Relaxed structures from a DFT study of a vacancy of Pt in Pt (Fm-3m)

They can include metastable forms and reference structures, such as a clean host or a free molecule. Learned potentials proposed many of the starting structures, and made any amorphous part.

A periodic cell (Pt107, net moment 22.9 μB), relaxed in r2SCAN:
107
Lattice="0 0 11.821 11.821 0 0 0 11.821 0" pbc="T T T"
Pt 3.948 0 0
Pt 11.813 0 0
Pt 5.963 1.917 0
Pt 9.798 1.917 0
Pt 1.97 1.971 0
Pt 0.006 3.947 0
Pt 3.934 3.947 0
Pt 7.881 3.933 0
Pt 1.97 5.91 0
Pt 5.909 5.91 0
Pt 9.852 5.91 0
Pt 0.006 7.874 0
Pt 3.934 7.874 0
Pt 7.881 7.889 0
Pt 1.97 9.85 0
Pt 5.963 9.904 0
Pt 9.798 9.904 0
Pt 5.963 0 1.917
Pt 9.798 0 1.917
Pt 7.881 1.917 1.917
Pt 7.881 9.904 1.917
Pt 1.97 0 1.971
Pt 3.963 1.954 1.954
Pt 11.799 1.954 1.954
Pt 1.97 3.933 1.974
Pt 5.927 3.918 1.954
Pt 9.835 3.918 1.954
Pt 3.948 5.91 1.974
Pt 7.881 5.91 1.971
Pt 11.814 5.91 1.974
Pt 1.97 7.888 1.974
Pt 5.927 7.903 1.954
Pt 9.835 7.903 1.954
Pt 3.963 9.867 1.954
Pt 11.799 9.867 1.954
Pt 0.006 0 3.947
Pt 3.934 0 3.947
Pt 7.881 0 3.933
Pt 1.97 1.974 3.933
Pt 5.927 1.954 3.918
Pt 9.835 1.954 3.918
Pt 3.952 3.929 3.929
Pt 7.881 3.947 3.947
Pt 11.809 3.929 3.929
Pt 1.97 5.91 3.939
Pt 5.907 5.91 3.933
Pt 9.854 5.91 3.933
Pt 3.952 7.892 3.929
Pt 7.881 7.874 3.947
Pt 11.809 7.892 3.929
Pt 1.97 9.847 3.933
Pt 5.927 9.867 3.918
Pt 9.835 9.867 3.918
Pt 1.97 0 5.91
Pt 5.909 0 5.91
Pt 9.852 0 5.91
Pt 3.948 1.974 5.91
Pt 7.881 1.971 5.91
Pt 11.814 1.974 5.91
Pt 1.97 3.939 5.91
Pt 5.907 3.933 5.91
Pt 9.854 3.933 5.91
Pt 3.942 5.91 5.91
Pt 7.881 5.91 5.91
Pt 11.82 5.91 5.91
Pt 1.97 7.882 5.91
Pt 5.907 7.888 5.91
Pt 9.854 7.888 5.91
Pt 3.948 9.847 5.91
Pt 7.881 9.85 5.91
Pt 11.814 9.847 5.91
Pt 0.006 0 7.874
Pt 3.934 0 7.874
Pt 7.881 0 7.889
Pt 1.97 1.974 7.888
Pt 5.927 1.954 7.903
Pt 9.835 1.954 7.903
Pt 3.952 3.929 7.892
Pt 7.881 3.947 7.874
Pt 11.809 3.929 7.892
Pt 1.97 5.91 7.882
Pt 5.907 5.91 7.888
Pt 9.854 5.91 7.888
Pt 3.952 7.892 7.892
Pt 7.881 7.874 7.874
Pt 11.809 7.892 7.892
Pt 1.97 9.847 7.888
Pt 5.927 9.867 7.903
Pt 9.835 9.867 7.903
Pt 1.97 0 9.85
Pt 1.97 3.933 9.847
Pt 3.948 5.91 9.847
Pt 7.881 5.91 9.85
Pt 11.814 5.91 9.847
Pt 1.97 7.888 9.847
Pt 5.963 0 9.904
Pt 9.798 0 9.904
Pt 7.881 1.917 9.904
Pt 3.963 1.954 9.867
Pt 11.799 1.954 9.867
Pt 5.927 3.918 9.867
Pt 9.835 3.918 9.867
Pt 5.927 7.903 9.867
Pt 9.835 7.903 9.867
Pt 3.963 9.867 9.867
Pt 7.881 9.904 9.904
Pt 11.799 9.867 9.867
